Relaxed structures: Fm-3m AcH2(110) on F-43m GaAs(110)

1 cell of AcH2(110) on 1 of GaAs(110), with [1-10] along [1-10]; the film is strained by −4.3% and −4.3% in the plane and +2.0% along its normal. The learned potential PET-MAD placed the film on the substrate, for up to three pairs of terminations. DFT then relaxed up to 6 Å on each side of the interface, with the rest of the substrate held and the rest of the film rigid, and the same atoms of each slab alone.

The interface (6 Ac, 12 As, 12 Ga and 12 H atoms), relaxed in r2SCAN+rVV10:
42
Lattice="3.9949 0 0 0 5.6497 0 0 0 48" pbc="T T F"
As 3.987 1.229 6.551
Ga 1.99 2.421 7.22
Ga 3.994 0.015 8.704
As 1.995 4.246 8.804
As 3.994 1.387 10.77
Ga 1.997 2.811 10.802
Ga 0 0 12.784
As 1.998 4.237 12.784
As 0 1.412 14.781
Ga 1.998 2.825 14.781
Ga 0 0 16.779
As 1.998 4.237 16.779
As 0 1.412 18.776
Ga 1.998 2.825 18.776
Ga 0 0 20.773
As 1.998 4.237 20.773
As 0 1.412 22.771
Ga 1.998 2.825 22.771
Ga 0.001 0.015 24.811
As 1.998 4.251 24.76
Ga 1.999 2.837 26.745
As 0.002 1.429 26.853
As 2 4.318 28.679
Ga 0.002 0.114 28.999
Ac 0.002 2.852 30.541
H 2 1.573 30.566
Ac 2.001 0.091 32.415
H 2.001 3.103 32.427
H 0.004 1.486 32.62
H 0.004 4.394 32.572
H 2.002 1.417 34.56
Ac 0.004 2.954 34.631
H 2.002 4.453 34.63
Ac 2.002 0.131 36.724
H 0 1.572 36.724
H 0.005 4.338 36.725
Ac 0.004 2.957 38.815
H 2.001 1.475 38.875
H 1.997 4.434 38.875
H 0.004 1.487 40.831
H 0.005 4.423 40.841
Ac 2.003 0.132 40.873

The strained slab of Fm-3m AcH2(110) alone (6 Ac and 12 H atoms), relaxed in r2SCAN+rVV10:
18
Lattice="3.9949 0 0 0 5.6497 0 0 0 24" pbc="T T F"
H 2.002 1.517 6.72
H 2.002 4.339 6.72
Ac 0.005 2.928 6.802
Ac 2.003 0.103 8.794
H 0.005 1.59 8.774
H 0.005 4.265 8.774
H 2.003 1.447 10.938
Ac 0.005 2.927 10.936
H 2.003 4.407 10.937
Ac 2.004 0.102 13.043
H 0.002 1.543 13.043
H 0.006 4.309 13.044
Ac 0.006 2.928 15.134
H 2.003 1.446 15.195
H 1.998 4.406 15.194
Ac 2.005 0.104 17.192
H 0.005 1.458 17.15
H 0.007 4.394 17.16
